Relaxed structures: P21/c Ba2TiO4(010) on Pn-3m Cu2O(111)

1 cell of Ba2TiO4(010) on 2 of Cu2O(111), with [100] along [10-1]; the film is strained by +1.7% and −4.2% in the plane and +1.0% along its normal. The learned potential PET-MAD placed the film on the substrate, for up to three pairs of terminations. DFT then relaxed up to 6 Å on each side of the interface, with the rest of the substrate held and the rest of the film rigid, and the same atoms of each slab alone.

The interface (20 Ba, 72 Cu, 76 O and 10 Ti atoms), relaxed in r2SCAN+rVV10:
178
Lattice="5.996 0 0 0 10.3853 0 0 0 56" pbc="T T F"
O 3 1.224 7.539
O 0.002 6.417 7.539
Cu 1.522 0.423 8.194
Cu 4.491 0.457 8.209
Cu 2.971 2.905 8.204
Cu 1.493 5.65 8.209
Cu 4.52 5.616 8.194
Cu 5.969 8.097 8.204
Cu 0.071 2.359 8.43
Cu 3.069 7.552 8.43
O 2.999 4.689 8.694
O 0.001 9.882 8.694
O 5.981 3.45 9.981
O 2.983 8.642 9.981
Cu 3.003 4.962 10.531
Cu 0.005 10.155 10.531
Cu 4.501 2.601 10.646
Cu 5.989 5.174 10.559
Cu 1.503 7.794 10.646
Cu 2.991 10.367 10.559
Cu 1.473 2.615 10.661
Cu 4.471 7.808 10.661
O 2.986 1.71 11.168
O 5.984 6.903 11.168
O 0 0 12.365
O 2.998 5.193 12.365
Cu 0 1.731 12.977
Cu 2.998 1.731 12.977
Cu 1.499 4.327 12.977
Cu 4.497 4.327 12.977
Cu 0 6.923 12.977
Cu 2.998 6.923 12.977
Cu 1.499 9.52 12.977
Cu 4.497 9.52 12.977
O 0 3.462 13.589
O 2.998 8.654 13.589
O 2.998 1.731 14.813
O 0 6.923 14.813
Cu 1.499 0.865 15.425
Cu 4.497 0.865 15.425
Cu 0 3.462 15.425
Cu 2.998 3.462 15.425
Cu 1.499 6.058 15.425
Cu 4.497 6.058 15.425
Cu 0 8.654 15.425
Cu 2.998 8.654 15.425
O 0 0 16.037
O 2.998 5.193 16.037
O 0 3.462 17.261
O 2.998 8.654 17.261
Cu 0 0 17.873
Cu 2.998 0 17.873
Cu 1.499 2.596 17.873
Cu 4.497 2.596 17.873
Cu 0 5.193 17.873
Cu 2.998 5.193 17.873
Cu 1.499 7.789 17.873
Cu 4.497 7.789 17.873
O 2.998 1.731 18.485
O 0 6.923 18.485
O 0 0 19.709
O 2.998 5.193 19.709
Cu 0 1.731 20.32
Cu 2.998 1.731 20.32
Cu 1.499 4.327 20.32
Cu 4.497 4.327 20.32
Cu 0 6.923 20.32
Cu 2.998 6.923 20.32
Cu 1.499 9.52 20.32
Cu 4.497 9.52 20.32
O 0 3.462 20.932
O 2.998 8.654 20.932
O 2.998 1.731 22.156
O 0 6.923 22.156
Cu 1.499 0.865 22.768
Cu 4.497 0.865 22.768
Cu 0 3.462 22.768
Cu 2.998 3.462 22.768
Cu 1.499 6.058 22.768
Cu 4.497 6.058 22.768
Cu 0 8.654 22.768
Cu 2.998 8.654 22.768
O 2.999 5.197 23.37
O 0 10.382 23.376
O 5.989 3.563 24.58
O 3 8.559 24.587
Cu 1.476 2.609 25.143
Cu 4.487 2.585 25.077
Cu 3.005 10.329 25.125
Cu 0.029 0.036 25.213
Cu 2.866 5.184 25.201
Cu 5.993 5.325 25.212
Cu 1.46 7.771 25.269
Cu 4.53 7.78 25.295
O 2.984 1.701 25.692
O 5.994 6.971 26.092
Cu 4.525 4.275 26.919
O 0.091 0.101 27.049
O 2.765 5.105 27.04
Cu 2.947 6.932 27.328
Cu 1.077 4.327 27.372
Cu 1.627 9.519 27.422
Cu 4.553 9.552 27.42
Cu 2.816 1.519 27.533
Cu 5.886 1.873 27.532
Cu 0.35 7.087 27.97
O 3.115 8.618 28.017
O 5.66 3.535 28.251
O 2.592 1.564 29.335
Ba 3.233 4.12 29.567
O 0.752 7.171 29.775
Ba 3.146 8.125 30.571
Ti 3.264 1.006 30.941
O 4.742 0.012 31.024
O 4.432 5.807 31.014
O 1.207 4.518 31.098
Ti 0.232 6.042 31.143
Ba 0.282 2.241 31.65
O 3.666 2.55 31.814
O 1.984 0.196 31.936
O 0.71 6.717 32.754
Ba 3.046 5.104 33.148
O 3.594 7.927 33.09
Ba 0.039 9.183 33.096
Ba 3.088 1.129 34.334
O 5.782 1.286 34.435
O 1.756 3.403 34.621
Ti 3.156 8.079 34.808
O 4.904 4.161 34.881
O 1.767 9.163 35.206
Ti 0.145 2.89 35.255
O 2.793 6.482 35.575
O 4.694 8.661 35.557
Ba 0.114 6.395 35.739
O 3.057 1.287 36.865
Ba 3.116 4.093 36.947
Ba 0.255 10.365 36.969
O 0.307 2.776 37.05
Ba 3.253 8.065 38.169
O 4.669 5.808 38.346
O 0.577 7.98 38.344
Ti 3.221 1.179 38.66
O 1.597 5.288 38.701
O 4.593 0.098 39.078
Ti 0.225 6.373 39.117
O 1.67 0.612 39.431
O 3.571 2.788 39.432
Ba 0.255 2.87 39.609
O 3.308 7.968 40.727
Ba 3.253 5.172 40.81
Ba 0.113 9.284 40.829
O 0.058 6.478 40.912
Ba 3.111 1.201 42.037
O 5.794 1.287 42.201
O 1.698 3.467 42.223
Ti 3.144 8.085 42.522
O 4.768 3.971 42.566
O 1.767 9.163 42.934
Ti 0.145 2.89 42.983
O 2.831 6.456 43.285
O 4.683 8.672 43.279
Ba 0.161 6.354 43.424
Ba 0.16 0 44.693
O 3.057 1.107 44.722
O 0.309 2.802 44.772
Ba 3.199 3.991 44.804
O 4.948 5.745 45.814
Ba 3.278 7.742 45.802
O 0.669 8.175 46.092
Ti 3.067 1.01 46.533
O 1.754 5.499 46.472
Ti 0.295 6.516 46.79
O 4.056 9.921 47.044
O 1.323 0.889 47.134
O 3.787 2.565 47.06
Ba 0.243 3.267 47.231
Ba 0.066 9.399 48.381
O 5.851 6.921 48.46

The strained slab of P21/c Ba2TiO4(010) alone (20 Ba, 40 O and 10 Ti atoms), relaxed in r2SCAN+rVV10:
70
Lattice="5.996 0 0 0 10.3853 0 0 0 33.6" pbc="T T F"
O 2.84 1.749 7.229
Ba 3.093 4.213 7.308
Ba 3.253 8.442 8.484
O 4.342 6.053 8.579
O 0.781 7.766 8.62
O 1.111 4.74 8.68
Ti 3.292 1.313 8.892
O 4.755 0.295 9.185
Ti 0.097 6.204 9.168
O 3.668 2.955 9.616
O 1.954 0.535 9.875
Ba 0.29 2.532 9.878
O 3.323 8.009 10.928
Ba 0.194 9.178 10.9
Ba 3.162 5.2 11.003
O 0.093 6.326 10.973
Ba 3.151 1.16 12.255
O 5.822 1.265 12.391
O 1.7 3.46 12.415
Ti 3.151 8.096 12.719
O 4.796 4.018 12.763
O 1.77 9.164 13.114
Ti 0.148 2.891 13.163
O 2.796 6.482 13.483
O 4.697 8.662 13.465
Ba 0.117 6.396 13.647
O 3.059 1.288 14.773
Ba 3.118 4.094 14.854
Ba 0.258 10.366 14.877
O 0.31 2.776 14.958
Ba 3.256 8.066 16.077
O 4.672 5.809 16.253
O 0.58 7.98 16.252
Ti 3.223 1.18 16.568
O 1.6 5.289 16.609
O 4.596 0.098 16.986
Ti 0.228 6.373 17.025
O 1.673 0.612 17.338
O 3.574 2.788 17.34
Ba 0.258 2.87 17.517
O 3.311 7.968 18.635
Ba 3.256 5.172 18.718
Ba 0.116 9.284 18.737
O 0.06 6.479 18.82
Ba 3.114 1.201 19.945
O 5.797 1.288 20.109
O 1.701 3.467 20.131
Ti 3.147 8.086 20.43
O 4.771 3.971 20.474
O 1.77 9.164 20.841
Ti 0.148 2.891 20.891
O 2.834 6.456 21.192
O 4.685 8.673 21.187
Ba 0.164 6.354 21.332
Ba 0.163 0.001 22.601
O 3.06 1.108 22.63
O 0.311 2.802 22.68
Ba 3.202 3.991 22.712
O 4.951 5.746 23.722
Ba 3.281 7.743 23.71
O 0.672 8.175 24
Ti 3.07 1.01 24.441
O 1.757 5.5 24.38
Ti 0.298 6.517 24.698
O 1.325 0.889 25.042
O 3.79 2.566 24.968
O 4.059 9.922 24.952
Ba 0.246 3.267 25.139
Ba 0.069 9.399 26.289
O 5.854 6.921 26.368
